Relaxed point defects in Ga2InO3N (Ima2)

Each is one defect in a periodic cell, named by the atoms that it adds and removes. Nearby atoms may have rearranged, and its site needn't be the most stable one. Unless it was free, the lattice is the bulk crystal's, which may come from another functional.

One O vacancy (Ga24In12N12O35, charge +2), loosely relaxed in r2SCAN:
83
Lattice="0 8.5357 -6.1156 0 -8.5357 -6.1156 -9.1512 -4.2679 -3.0578" pbc="T T T"
N -7.626 -4.351 -13.556
Ga -5.973 -4.336 -12.554
O -9.102 -2.305 -12.209
O -6.15 -2.306 -12.209
O -3.038 -2.249 -12.246
Ga -1.553 -1.06 -12.226
Ga -7.626 -1.072 -12.139
O -4.693 -4.324 -10.824
In -7.626 -6.491 -10.75
In -4.594 -2.205 -10.707
N -1.587 0.036 -10.67
N -4.597 -0.062 -10.621
N -7.626 0.031 -10.56
N -7.626 -8.551 -10.496
Ga -0.129 -0.068 -9.495
Ga -6.077 0.024 -9.376
Ga -3.088 0.007 -9.418
Ga -6.091 -8.556 -9.297
O -3.115 -6.482 -9.154
O -9.116 -6.431 -9.211
O -6.135 -6.431 -9.211
O -3.013 -2.036 -9.193
O -0.01 -2.046 -9.156
O -6.063 2.044 -9.163
O -3.062 2.02 -9.188
Ga -4.548 3.208 -9.169
O -9.128 -10.608 -9.149
Ga -4.609 -5.286 -9.11
Ga -1.541 -3.244 -9.108
O -9.141 -1.988 -9.107
O -6.11 -1.988 -9.108
Ga -7.626 -2.778 -8.428
O -4.612 -8.487 -7.75
O -1.402 -0.056 -7.765
In -4.571 -10.611 -7.654
O -7.625 -8.576 -7.699
O -7.625 -0.09 -7.675
O -4.536 0.063 -7.745
In -7.626 2.046 -7.668
In -7.626 -6.43 -7.642
In -1.528 -6.443 -7.645
In -4.504 -2.06 -7.629
In -1.506 2.063 -7.65
N -1.504 4.205 -7.564
N -4.514 4.304 -7.612
N -1.501 -4.304 -7.521
N -4.575 -4.202 -7.536
N -7.626 -4.293 -7.388
Ga -3.013 4.274 -6.359
Ga -3.043 -4.269 -6.325
Ga -0.024 4.291 -6.318
Ga -6.042 -4.298 -6.238
Ga -0.01 -4.288 -6.239
Ga -4.578 -7.497 -6.07
O -6.07 -6.316 -6.115
O -3.085 -6.306 -6.116
O -9.114 -2.215 -6.138
O -6.137 -2.216 -6.138
O -2.984 -2.214 -6.095
Ga -1.49 -1.017 -6.052
Ga -4.558 1.023 -6.05
O -6.089 2.221 -6.098
O -3.087 2.231 -6.135
O -0.037 6.311 -6.105
Ga -7.626 -1.034 -5.951
O -4.57 -4.308 -4.711
O -1.489 -4.22 -4.693
O -1.563 4.331 -4.687
In -7.626 -6.367 -4.6
In -1.529 -6.344 -4.597
O -7.626 -4.243 -4.588
In -4.573 -2.175 -4.588
In -1.595 2.207 -4.571
N -4.599 -0.037 -4.462
N -1.525 0.065 -4.477
Ga -3.057 -0.001 -3.267
Ga -0.057 -0.03 -3.178
O -3.015 -2.039 -3.058
O -0.03 -2.048 -3.057
Ga -1.523 -3.23 -3.012
O -6.124 -2.073 -3.033
Ga -7.626 -3.238 -2.949
O -1.53 -0.041 -1.652

One O vacancy (Ga24In12N12O35, charge +1, atomic moments summing to 0.7 μB), loosely relaxed in r2SCAN:
83
Lattice="0 8.5357 -6.1156 0 -8.5357 -6.1156 -9.1512 -4.2679 -3.0578" pbc="T T T"
N -7.626 -4.358 -13.615
Ga -6.016 -4.362 -12.516
O -3.034 -2.243 -12.251
O -9.099 -2.308 -12.21
O -6.153 -2.308 -12.21
Ga -1.541 -1.062 -12.203
Ga -7.626 -1.076 -12.15
O -4.65 -4.334 -10.809
In -7.625 -6.218 -10.71
In -4.593 -2.214 -10.715
N -7.625 -8.401 -10.556
N -4.59 -0.069 -10.62
N -7.626 0.021 -10.569
N -1.562 0.036 -10.644
Ga -0.084 -0.094 -9.458
Ga -9.15 -8.503 -9.36
Ga -6.101 -8.503 -9.36
Ga -6.078 0.014 -9.378
Ga -3.078 0.001 -9.408
O -9.111 -10.576 -9.173
O -6.088 -6.463 -9.151
O -0.054 -2.092 -9.207
O -3.029 -2.048 -9.196
O -6.065 2.03 -9.166
O -3.066 2.025 -9.193
O -3.103 -6.484 -9.145
Ga -4.597 -5.289 -9.091
Ga -1.551 -3.254 -9.12
O -9.143 -2.005 -9.116
O -6.109 -2.005 -9.117
Ga -4.56 3.206 -9.145
Ga -7.626 -2.834 -8.492
O -1.448 -0.066 -7.751
O -4.526 0.045 -7.762
In -4.598 -10.618 -7.656
O -7.625 -8.585 -7.701
O -4.584 -8.495 -7.747
O -7.625 -0.105 -7.712
In -1.507 2.054 -7.657
In -7.625 -6.45 -7.634
In -1.522 -6.44 -7.644
In -4.513 -2.071 -7.626
In -7.626 2.023 -7.639
N -1.511 4.199 -7.563
N -4.538 4.304 -7.586
N -1.523 -4.307 -7.528
N -4.579 -4.206 -7.512
N -7.626 -4.305 -7.393
Ga -3.042 -4.271 -6.305
Ga -3.023 4.268 -6.35
Ga -0.023 4.282 -6.32
Ga -6.057 -4.294 -6.225
Ga -4.571 -7.504 -6.068
O -6.068 -6.321 -6.101
O -3.08 -6.311 -6.107
O -9.106 -2.198 -6.129
O -6.145 -2.198 -6.129
O -2.997 -2.216 -6.087
O -0.012 -2.195 -6.094
Ga -4.548 1.014 -6.063
O -6.046 2.176 -6.15
O -3.071 2.22 -6.138
O -0.035 6.298 -6.109
Ga -7.626 -0.985 -5.958
Ga -1.503 -1.021 -6.033
O -4.586 -4.306 -4.69
O -1.516 -4.228 -4.69
O -1.574 4.314 -4.703
In -7.626 -6.372 -4.586
In -1.502 -6.351 -4.598
O -7.626 -4.243 -4.62
In -4.579 -2.172 -4.587
In -1.587 2.197 -4.568
N -4.576 -0.039 -4.471
N -1.521 0.061 -4.453
Ga -3.058 -0.004 -3.246
Ga -0.042 -0.025 -3.167
O -6.141 -2.04 -3.058
O -3.02 -2.044 -3.05
Ga -7.626 -3.234 -2.969
Ga -1.529 -3.236 -3.011
O -0.032 -2.053 -3.043
O -1.515 -0.038 -1.632

One N vacancy (Ga24In12N11O36, charge +3), loosely relaxed in r2SCAN:
83
Lattice="0 8.5357 -6.1156 0 -8.5357 -6.1156 -9.1512 -4.2679 -3.0578" pbc="T T T"
In -4.611 -2.131 -13.734
O -9.121 -6.326 -12.228
O -9.09 -2.321 -12.192
O -6.16 -2.322 -12.192
O -3.012 -2.216 -12.203
Ga -7.625 -1.072 -12.167
Ga -5.915 -4.344 -12.068
Ga -1.513 -1.005 -12.141
O -7.625 -4.324 -10.956
In -7.625 -6.509 -10.68
O -4.58 -4.299 -10.7
In -4.544 -2.124 -10.697
In -1.488 2.137 -10.676
N -4.582 -0.001 -10.58
N -7.625 0.053 -10.602
N -7.626 -8.716 -10.548
N -1.441 0.007 -10.495
Ga -9.136 -0.009 -9.381
Ga -6.113 -0.008 -9.381
Ga -6.031 -8.538 -9.302
Ga -3.089 0.038 -9.347
O -6.083 -6.517 -9.185
O -3.101 -6.504 -9.166
O -9.128 -2.052 -9.178
O -6.122 -2.052 -9.177
O -3.01 -2.012 -9.153
Ga -1.569 -3.257 -9.107
Ga -7.625 -3.208 -9.115
O -9.11 2.132 -9.105
O -6.14 2.131 -9.104
O -3.087 2.052 -9.145
Ga -4.586 3.264 -9.083
Ga -4.579 -5.331 -9.04
Ga -0.184 -0.075 -9.01
O -7.625 -0.064 -7.805
O -7.623 -8.611 -7.739
O -4.608 -8.52 -7.724
In -1.598 -6.439 -7.652
O -4.589 0.038 -7.74
In -7.625 -6.483 -7.638
N -7.625 -4.333 -7.603
In -4.568 -2.1 -7.636
O -1.519 -0.031 -7.642
In -7.625 2.015 -7.615
In -1.556 2.144 -7.64
N -1.547 -4.301 -7.522
N -4.57 -4.229 -7.494
N -1.516 4.267 -7.522
N -4.657 4.275 -7.437
Ga -9.136 -4.281 -6.343
Ga -6.115 -4.281 -6.343
Ga -3.061 -4.289 -6.252
Ga -3.009 4.306 -6.288
Ga -0.068 -4.27 -6.246
Ga -7.626 -1.005 -6.19
Ga -4.584 -7.482 -6.055
O -6.079 -6.3 -6.106
O -3.071 -6.328 -6.066
O -0.022 -6.312 -6.131
O -9.087 -2.231 -6.056
O -6.163 -2.231 -6.055
O -2.999 -2.237 -6.108
O -0.016 -2.249 -6.128
O -6.129 2.208 -6.112
O -3.089 2.256 -6.095
Ga -1.52 -1.064 -5.982
Ga -4.53 1.011 -6.049
O -7.624 -4.184 -4.832
O -1.49 -4.252 -4.667
O -1.509 4.306 -4.683
In -7.625 -6.335 -4.588
O -4.544 -4.303 -4.64
In -4.501 -2.171 -4.593
In -1.531 2.167 -4.578
N -4.552 -0.033 -4.464
N -1.53 0.038 -4.436
Ga -7.625 -2.517 -3.943
Ga -3.039 -0.021 -3.194
O -6.077 -2.044 -3.072
Ga -1.515 -3.214 -2.997
O -3.028 -2.06 -3.008
O -0.02 -2.032 -3.049
O -1.554 -0.035 -1.582

One N vacancy (Ga24In12N11O36, charge +1), loosely relaxed in r2SCAN:
83
Lattice="0 8.5357 -6.1156 0 -8.5357 -6.1156 -9.1512 -4.2679 -3.0578" pbc="T T T"
O -9.092 -2.311 -12.211
O -6.158 -2.31 -12.212
O -3.036 -2.208 -12.214
Ga -7.625 -1.06 -12.15
Ga -1.531 -1.023 -12.16
Ga -5.925 -4.328 -12.143
O -7.624 -4.282 -10.91
In -7.625 -6.451 -10.746
O -4.57 -4.281 -10.716
In -4.571 -2.117 -10.693
N -7.625 -8.544 -10.568
N -7.625 0.019 -10.57
N -4.603 -0.001 -10.566
N -1.49 0.016 -10.525
Ga -9.146 -8.563 -9.342
Ga -6.104 -8.563 -9.342
Ga -9.118 0.038 -9.285
Ga -6.132 0.038 -9.287
Ga -3.097 0.038 -9.346
O -9.114 -10.631 -9.169
O -6.073 -6.496 -9.198
O -3.084 -6.506 -9.155
O -9.117 -2.043 -9.166
O -6.133 -2.043 -9.166
O -3.006 -2.027 -9.161
O -0.007 -2.024 -9.198
O -6.079 2.085 -9.183
O -3.063 2.061 -9.156
Ga -7.625 -3.214 -9.115
Ga -1.529 -3.243 -9.113
Ga -0.174 -0.06 -9.085
Ga -4.568 3.244 -9.102
Ga -4.573 -5.333 -9.049
In -4.605 -10.655 -7.651
O -7.625 -8.601 -7.723
O -4.598 -8.524 -7.73
In -7.625 -6.457 -7.685
In -1.505 -6.449 -7.662
In -4.557 -2.105 -7.652
O -4.566 0.041 -7.743
O -1.528 -0.013 -7.658
O -7.625 0.102 -7.739
In -7.625 2.466 -7.745
N -7.625 -4.321 -7.583
In -1.528 2.152 -7.635
N -1.52 -4.311 -7.52
N -4.568 -4.236 -7.495
N -4.608 4.284 -7.467
N -1.496 4.268 -7.508
Ga -9.127 -4.265 -6.324
Ga -6.124 -4.265 -6.323
Ga -3.046 -4.287 -6.272
Ga -3.001 4.306 -6.288
O -6.069 -6.318 -6.152
Ga -4.578 -7.492 -6.058
O -3.059 -6.336 -6.103
O -9.114 -2.207 -6.145
O -6.136 -2.207 -6.145
O -3.015 -2.237 -6.097
O -0.026 -2.227 -6.14
Ga -7.626 -0.998 -6.1
Ga -4.57 1.024 -6.056
O -6.092 2.243 -6.14
O -3.093 2.241 -6.103
O -0.02 6.353 -6.125
Ga -1.526 -1.064 -5.992
O -7.624 -4.265 -4.785
In -7.625 -6.402 -4.657
O -4.553 -4.31 -4.653
O -1.501 -4.256 -4.672
O -1.532 4.309 -4.683
In -1.494 -6.388 -4.593
In -4.594 -2.181 -4.605
In -1.542 2.163 -4.594
N -4.579 -0.043 -4.462
N -1.532 0.032 -4.437
Ga -3.054 -0.02 -3.213
O -6.136 -2.095 -3.053
O -0.031 -2.05 -3.095
Ga -7.625 -3.315 -3.046
Ga -1.521 -3.224 -3.001
O -3.04 -2.068 -3.045
O -1.546 -0.042 -1.596

One N vacancy (Ga24In12N11O36, charge -1), loosely relaxed in r2SCAN:
83
Lattice="0 8.5357 -6.1156 0 -8.5357 -6.1156 -9.1512 -4.2679 -3.0578" pbc="T T T"
Ga -6.036 -4.373 -12.185
O -9.079 -2.28 -12.216
O -6.171 -2.281 -12.217
O -3.042 -2.204 -12.207
Ga -7.625 -1.03 -12.152
Ga -1.531 -1.018 -12.141
In -7.625 -6.434 -10.795
O -7.623 -4.252 -10.731
O -4.611 -4.293 -10.738
In -4.61 -2.123 -10.707
N -7.625 -8.534 -10.59
N -7.625 0.048 -10.57
N -4.603 0.001 -10.548
N -1.489 0.016 -10.517
Ga -6.088 -8.56 -9.382
Ga -3.077 0.03 -9.336
Ga -9.105 0.06 -9.26
Ga -6.145 0.059 -9.26
O -9.139 -10.553 -9.2
O -6.07 -6.527 -9.193
O -3.089 -6.504 -9.163
O -3.051 -2.039 -9.173
Ga -4.593 -5.338 -9.068
Ga -1.586 -3.269 -9.099
Ga -7.625 -3.196 -9.111
O -0.107 -2.132 -9.142
O -9.12 -2.008 -9.147
O -6.13 -2.008 -9.147
Ga -0.062 -0.106 -9.128
O -6.09 2.098 -9.142
O -3.057 2.065 -9.149
Ga -4.569 3.25 -9.083
O -7.625 0.083 -7.765
O -7.624 -8.596 -7.73
O -4.568 -8.526 -7.713
In -7.625 -6.467 -7.693
In -1.521 -6.455 -7.657
O -4.511 0.034 -7.742
O -1.487 -0.025 -7.68
In -7.625 2.68 -7.704
In -4.629 -10.662 -7.649
N -7.625 -4.33 -7.624
In -4.562 -2.108 -7.648
In -1.489 2.145 -7.65
N -1.569 -4.329 -7.515
N -4.58 -4.245 -7.498
N -4.611 4.284 -7.458
N -1.496 4.269 -7.489
Ga -9.095 -4.268 -6.357
Ga -6.155 -4.269 -6.357
Ga -0.011 -4.292 -6.324
Ga -3.022 4.298 -6.277
O -6.066 -6.338 -6.151
Ga -3.063 -4.309 -6.248
O -3.069 -6.349 -6.086
O -0.029 -2.259 -6.135
O -9.119 -2.19 -6.148
O -6.132 -2.19 -6.148
O -3.01 -2.237 -6.105
Ga -7.625 -0.971 -6.125
O -5.992 2.137 -6.085
O -3.049 2.228 -6.115
O -0.009 6.367 -6.084
Ga -4.58 -7.508 -6.045
Ga -1.506 -1.071 -6.01
Ga -4.513 0.999 -6.042
O -7.625 -4.268 -4.96
O -1.529 -4.259 -4.655
O -1.587 4.301 -4.684
In -7.625 -6.374 -4.628
In -1.469 -6.395 -4.591
O -4.533 -4.313 -4.65
In -4.578 -2.187 -4.599
In -1.537 2.16 -4.591
N -4.53 -0.06 -4.458
N -1.519 0.023 -4.44
Ga -3.036 -0.041 -3.191
Ga -7.624 -3.332 -3.102
O -0.033 -2.07 -3.093
O -6.109 -2.017 -3.084
Ga -1.519 -3.24 -2.987
O -3.03 -2.081 -3.028
O -1.565 -0.045 -1.592

One N vacancy (Ga24In12N11O36, charge +2, atomic moments summing to 0.7 μB), loosely relaxed in r2SCAN:
83
Lattice="0 8.5357 -6.1156 0 -8.5357 -6.1156 -9.1512 -4.2679 -3.0578" pbc="T T T"
In -4.61 -2.146 -13.736
O -9.083 -2.321 -12.201
O -6.168 -2.321 -12.202
O -3.029 -2.222 -12.2
Ga -7.625 -1.069 -12.164
Ga -5.978 -4.365 -12.135
Ga -1.53 -1.016 -12.15
O -7.625 -4.321 -10.855
In -7.625 -6.523 -10.696
O -4.607 -4.305 -10.724
In -4.581 -2.137 -10.695
In -1.489 2.123 -10.679
N -4.588 -0.011 -10.563
N -7.625 0.053 -10.602
N -7.625 -8.747 -10.539
N -1.459 -0.007 -10.507
Ga -6.023 -8.544 -9.297
Ga -9.126 0.032 -9.347
Ga -6.125 0.031 -9.347
Ga -3.08 0.019 -9.335
O -6.086 -6.534 -9.177
O -3.104 -6.505 -9.171
O -9.111 -2.034 -9.153
O -6.14 -2.034 -9.154
O -3.032 -2.03 -9.156
Ga -4.591 -5.331 -9.062
Ga -1.58 -3.263 -9.094
Ga -7.625 -3.227 -9.128
O -0.022 -2.115 -9.113
Ga -0.121 -0.098 -9.076
O -3.07 2.046 -9.142
O -9.143 2.119 -9.142
O -6.107 2.119 -9.142
Ga -4.569 3.253 -9.092
O -7.625 0.078 -7.798
O -7.624 -8.612 -7.742
O -4.612 -8.532 -7.71
In -1.604 -6.441 -7.652
O -4.563 0.032 -7.728
O -1.492 -0.037 -7.666
In -7.625 -6.483 -7.641
N -7.625 -4.335 -7.597
In -4.576 -2.102 -7.637
In -1.518 2.131 -7.637
In -7.625 2.283 -7.631
N -1.562 -4.314 -7.508
N -4.579 -4.234 -7.503
N -1.511 4.257 -7.504
N -4.639 4.261 -7.449
Ga -9.126 -4.277 -6.347
Ga -6.124 -4.277 -6.347
Ga -3.074 -4.301 -6.252
Ga -3.019 4.287 -6.277
Ga -0.076 -4.276 -6.24
Ga -7.625 -0.941 -6.229
O -6.079 -6.301 -6.109
O -3.082 -6.339 -6.064
O -0.03 -6.32 -6.133
O -0.013 -2.266 -6.119
O -9.077 -2.206 -6.062
O -6.174 -2.206 -6.062
O -2.995 -2.238 -6.114
O -6.077 2.153 -6.055
O -3.067 2.238 -6.098
Ga -4.593 -7.497 -6.039
Ga -1.509 -1.064 -6.005
Ga -4.519 1.005 -6.036
O -7.624 -4.174 -4.833
O -4.532 -4.301 -4.657
O -1.486 -4.264 -4.652
O -1.535 4.3 -4.67
In -7.625 -6.337 -4.592
In -4.495 -2.173 -4.594
In -1.524 2.165 -4.579
N -4.537 -0.046 -4.45
N -1.519 0.034 -4.445
Ga -7.625 -2.475 -3.976
Ga -3.024 -0.033 -3.194
O -6.069 -2.052 -3.075
O -0.02 -2.033 -3.051
Ga -1.505 -3.23 -2.98
O -3.017 -2.072 -3.006
O -1.565 -0.033 -1.599

One Ga vacancy (Ga23In12N12O36, charge -3), relaxed in r2SCAN:
83
Lattice="0 8.5357 -6.1156 0 -8.5357 -6.1156 -9.1512 -4.2679 -3.0578" pbc="T T T"
N -7.575 -4.223 -13.777
Ga -6.237 -4.2 -12.461
O -3.046 -2.264 -12.232
O -6.102 -2.159 -12.231
O -9.102 -1.968 -12.204
Ga -1.571 -1.056 -12.231
Ga -7.589 -0.967 -12.147
In -7.736 -6.25 -10.756
N -1.601 -0.007 -10.758
O -4.43 -4.292 -10.721
O -7.318 -4.202 -10.67
In -4.598 -2.175 -10.687
In -1.301 2.021 -10.695
N -7.64 -8.432 -10.591
N -4.575 -0.044 -10.483
N -7.575 0.05 -10.533
Ga -6.125 -8.487 -9.389
Ga -2.896 -0.07 -9.414
Ga -9.139 -0.019 -9.362
O -9.061 -10.546 -9.262
O -6.062 -6.483 -9.173
O -3.079 -6.488 -9.156
O -0.072 -2.255 -9.16
O -9.102 -2.092 -9.165
O -3.04 -2.093 -9.151
Ga -6.085 0.06 -9.223
O -3.043 2.035 -9.185
Ga -4.574 -5.285 -9.09
Ga -1.558 -3.297 -9.114
Ga -7.564 -3.229 -9.087
O -6.113 -2.017 -9.106
O -6.09 2.072 -9.128
Ga -4.559 3.195 -9.048
O -7.557 -8.537 -7.756
O -4.473 -8.506 -7.68
In -7.604 -6.427 -7.668
O -7.693 0.03 -7.75
In -1.459 2.013 -7.695
In -1.536 -6.447 -7.643
In -4.555 -2.075 -7.616
O -1.849 -0.053 -7.623
O -4.777 0.032 -7.625
In -7.85 2.272 -7.647
N -7.629 -4.307 -7.505
N -1.572 -4.324 -7.503
N -4.585 -4.226 -7.48
N -1.537 4.182 -7.499
N -4.583 4.3 -7.478
Ga -6.111 -4.258 -6.272
Ga -0.023 -4.24 -6.325
Ga -3.066 4.227 -6.261
Ga -3.059 -4.325 -6.221
O -0.078 6.295 -6.21
O -6.036 -6.338 -6.106
O -3.05 -6.312 -6.074
O -3.04 -2.271 -6.06
O -9.132 -2.194 -6.128
O -6.162 -2.195 -6.088
O -0.063 -2.186 -6.1
Ga -7.656 -0.959 -6.076
O -3.102 2.204 -6.109
O -6.145 2.269 -6.115
Ga -4.508 -7.523 -5.965
Ga -1.595 -1.029 -6.038
Ga -4.653 1.09 -6.034
O -1.502 -4.285 -4.696
O -7.621 -4.238 -4.746
O -1.532 4.261 -4.693
In -7.585 -6.372 -4.584
O -4.593 -4.302 -4.635
In -4.587 -2.161 -4.582
In -1.541 2.145 -4.617
N -4.571 -0.017 -4.449
N -1.535 0.022 -4.446
Ga -3.055 0 -3.205
Ga -0.006 -0.014 -3.23
O -3.001 -2.083 -3.059
O -0.011 -2.098 -3.067
O -6.104 -1.978 -3.068
Ga -1.506 -3.315 -2.994
Ga -7.576 -3.217 -3.047
O -1.492 -0.04 -1.697
In -4.564 -2.11 -1.538

One Ga vacancy (Ga23In12N12O36, charge -2, atomic moments summing to 0.7 μB), loosely relaxed in r2SCAN:
83
Lattice="0 8.5357 -6.1156 0 -8.5357 -6.1156 -9.1512 -4.2679 -3.0578" pbc="T T T"
N -7.595 -4.249 -13.776
Ga -6.242 -4.198 -12.39
O -6.103 -2.168 -12.224
O -3.036 -2.25 -12.238
O -9.083 -2.017 -12.215
Ga -1.537 -1.08 -12.247
Ga -7.594 -0.968 -12.158
In -7.758 -6.247 -10.757
O -4.46 -4.292 -10.745
O -7.333 -4.2 -10.66
In -4.582 -2.168 -10.687
N -1.534 0 -10.739
In -1.338 2.084 -10.674
N -7.651 -8.433 -10.6
N -7.563 0.048 -10.537
N -4.51 -0.033 -10.502
Ga -6.136 -8.487 -9.398
Ga -2.869 -0.08 -9.356
Ga -9.139 -0.025 -9.367
O -9.083 -10.547 -9.241
O -6.079 -6.479 -9.19
O -3.087 -6.485 -9.158
O -0.085 -2.21 -9.175
O -9.099 -2.077 -9.157
O -3.032 -2.088 -9.153
Ga -6.058 0.049 -9.249
O -3.032 2.027 -9.186
Ga -4.588 -5.288 -9.1
Ga -1.547 -3.296 -9.118
Ga -7.564 -3.217 -9.081
O -6.102 -2.011 -9.117
O -6.092 2.071 -9.119
Ga -4.551 3.193 -9.062
O -7.567 -8.536 -7.757
In -4.578 -10.639 -7.65
O -4.493 -8.501 -7.688
In -7.608 -6.426 -7.667
O -7.674 0.006 -7.748
In -1.438 2.012 -7.691
In -1.537 -6.446 -7.643
In -4.555 -2.076 -7.621
O -1.827 -0.053 -7.611
O -4.741 0.037 -7.648
In -7.804 2.199 -7.622
N -7.632 -4.304 -7.503
N -1.57 -4.324 -7.506
N -4.585 -4.23 -7.489
N -1.545 4.187 -7.508
N -4.63 4.301 -7.486
Ga -6.112 -4.258 -6.282
Ga -0.025 -4.235 -6.327
Ga -3.078 4.226 -6.271
Ga -3.062 -4.316 -6.237
O -0.052 6.287 -6.19
O -6.038 -6.336 -6.107
O -3.034 -6.324 -6.058
O -3.047 -2.271 -6.061
O -9.136 -2.204 -6.123
O -6.16 -2.204 -6.091
O -0.069 -2.193 -6.092
Ga -7.656 -0.977 -6.072
O -3.102 2.21 -6.125
O -6.145 2.271 -6.114
Ga -4.515 -7.514 -5.989
Ga -1.598 -1.037 -6.027
Ga -4.645 1.085 -6.041
O -1.511 -4.264 -4.688
O -7.622 -4.236 -4.723
O -1.534 4.264 -4.697
In -7.587 -6.371 -4.587
O -4.588 -4.312 -4.639
In -4.592 -2.167 -4.579
In -1.547 2.151 -4.62
N -4.582 -0.02 -4.454
N -1.543 0.026 -4.441
Ga -3.067 0.006 -3.214
Ga -0.01 -0.011 -3.237
Ga -7.607 -3.195 -3.07
O -3.015 -2.073 -3.051
O -0.015 -2.086 -3.057
O -6.123 -1.995 -3.066
Ga -1.515 -3.293 -2.993
O -1.5 -0.042 -1.669

One In vacancy (Ga24In11N12O36, charge -3), loosely relaxed in r2SCAN:
83
Lattice="0 8.5357 -6.1156 0 -8.5357 -6.1156 -9.1512 -4.2679 -3.0578" pbc="T T T"
N -7.625 -4.322 -13.649
Ga -9.133 -4.285 -12.408
Ga -6.118 -4.285 -12.409
O -9.13 -2.231 -12.214
O -6.118 -2.232 -12.214
O -3.028 -2.241 -12.221
Ga -7.624 -1.009 -12.243
Ga -1.528 -1.048 -12.177
O -4.533 -4.285 -10.793
O -7.624 -4.164 -10.845
In -4.553 -2.162 -10.706
N -7.625 0.016 -10.602
N -4.552 -0.031 -10.561
N -1.517 0.007 -10.568
N -7.624 -8.445 -10.529
In -7.624 -6.26 -10.448
Ga -9.15 0.039 -9.367
Ga -6.1 0.037 -9.367
Ga -3.027 -0.01 -9.327
O -9.11 -10.66 -9.166
Ga -9.104 -8.426 -9.203
Ga -6.145 -8.425 -9.202
O -5.964 -6.465 -9.183
Ga -7.625 -3.156 -9.151
O -9.143 -2.001 -9.19
O -6.107 -2.002 -9.19
O -6.082 2.045 -9.174
O -3.07 2.028 -9.163
O -3.031 -6.487 -9.149
Ga -4.537 -5.324 -9.112
O -3.012 -2.046 -9.131
O 0.001 -2.032 -9.111
Ga -4.571 3.22 -9.119
Ga -1.484 -3.227 -9.019
O -7.624 -8.681 -7.79
In -4.6 -10.659 -7.662
O -4.6 -8.523 -7.69
In -1.44 -6.454 -7.65
N -7.626 -4.283 -7.709
O -7.624 -0.035 -7.735
O -1.563 -0.018 -7.736
O -4.586 0.057 -7.679
N -4.522 -4.217 -7.551
In -4.602 -2.078 -7.621
In -7.624 2.08 -7.623
In -1.545 2.106 -7.648
N -1.546 4.236 -7.503
N -4.582 4.275 -7.509
N -1.501 -4.317 -7.449
Ga -9.092 -4.458 -6.582
Ga -6.158 -4.459 -6.586
Ga -3.072 4.257 -6.27
Ga -3.052 -4.284 -6.243
O -5.967 -6.279 -6.055
O -3.044 -6.326 -6.106
O -9.098 -2.207 -6.131
O -6.15 -2.207 -6.131
O -3.067 -2.22 -6.091
O -0.133 -2.198 -6.126
Ga -1.559 -1.057 -6.054
O -6.098 2.236 -6.053
O -3.086 2.221 -6.073
O -0.017 6.313 -6.115
Ga -4.565 -7.478 -6.044
Ga -7.624 -1.004 -5.986
Ga -4.614 1.041 -5.961
In -7.625 -6.406 -4.772
O -7.625 -4.279 -4.721
In -1.498 -6.391 -4.603
O -4.406 -4.301 -4.613
O -1.497 -4.255 -4.632
In -4.659 -2.187 -4.592
In -1.495 2.19 -4.562
O -1.511 4.325 -4.623
N -1.575 0.051 -4.493
N -4.597 -0.05 -4.391
Ga -3.045 -0.016 -3.187
Ga -7.625 -3.307 -3.047
Ga -1.533 -3.21 -2.986
O -6.14 -2.125 -3.05
O -3.054 -2.058 -3.048
O -0.132 -2.01 -2.997
O -1.689 -0.033 -1.557

One In vacancy (Ga24In11N12O36, charge -2, atomic moments summing to 0.7 μB), relaxed in r2SCAN:
83
Lattice="0 8.5357 -6.1156 0 -8.5357 -6.1156 -9.1512 -4.2679 -3.0578" pbc="T T T"
N -7.625 -4.321 -13.647
Ga -9.146 -4.287 -12.423
Ga -6.103 -4.287 -12.424
O -9.149 -6.297 -12.189
O -9.133 -2.244 -12.218
O -6.116 -2.244 -12.218
O -3.018 -2.233 -12.241
Ga -1.51 -1.053 -12.191
Ga -7.624 -1.03 -12.241
O -4.536 -4.292 -10.802
O -7.624 -4.182 -10.808
In -4.548 -2.171 -10.714
N -7.625 -0.023 -10.59
N -4.558 -0.042 -10.568
N -1.522 0.007 -10.588
N -7.625 -8.461 -10.525
In -7.624 -6.303 -10.525
Ga -6.096 0.021 -9.359
Ga -3.03 -0.012 -9.344
O -9.109 -10.655 -9.173
Ga -9.095 -8.407 -9.185
Ga -6.154 -8.407 -9.184
O -6.026 -6.422 -9.151
Ga -7.625 -3.162 -9.192
O -9.138 -2.033 -9.181
O -6.111 -2.034 -9.181
O -6.091 2.036 -9.192
O -3.08 2.035 -9.184
O -3.041 -6.475 -9.143
Ga -4.564 -5.318 -9.102
O -3.012 -2.051 -9.144
Ga -4.589 3.215 -9.134
Ga -1.483 -3.22 -9.043
O -7.624 -8.681 -7.779
O -4.571 -8.516 -7.704
In -1.445 -6.42 -7.653
O -7.624 -0.042 -7.726
O -4.599 0.047 -7.692
O -1.561 -0.024 -7.744
In -1.55 2.097 -7.656
In -4.593 -2.085 -7.628
In -7.625 2.082 -7.648
N -1.479 -4.288 -7.456
N -7.624 -4.163 -7.542
N -4.537 -4.218 -7.532
N -1.541 4.227 -7.51
N -4.576 4.274 -7.531
Ga -6.064 -4.428 -6.362
Ga -3.031 -4.26 -6.268
Ga -3.069 4.256 -6.287
Ga -0.002 4.29 -6.301
O -5.983 -6.303 -6.076
O -3.043 -6.318 -6.117
O -9.082 -2.242 -6.134
O -6.166 -2.242 -6.135
O -3.056 -2.207 -6.086
O -0.071 -2.154 -6.092
O -6.1 2.238 -6.073
O -3.086 2.217 -6.085
O -0.008 6.305 -6.134
Ga -4.559 -7.482 -6.046
Ga -7.624 -1.005 -5.984
Ga -1.533 -1.05 -6.044
Ga -4.615 1.047 -5.984
In -7.625 -6.461 -4.787
O -7.625 -4.302 -4.734
O -4.525 -4.299 -4.67
In -1.498 -6.389 -4.613
O -1.527 -4.247 -4.646
In -4.653 -2.153 -4.596
In -1.505 2.183 -4.57
O -1.497 4.315 -4.634
N -1.561 0.05 -4.474
N -4.619 -0.021 -4.397
Ga -0.034 -0.159 -3.303
Ga -3.066 0.007 -3.211
O -6.14 -2.121 -3.057
O -3.055 -2.05 -3.059
Ga -7.624 -3.299 -3.041
Ga -1.539 -3.213 -2.988
O -0.116 -2.034 -3.017
In -4.6 -2.122 -1.554
O -1.572 -0.031 -1.612
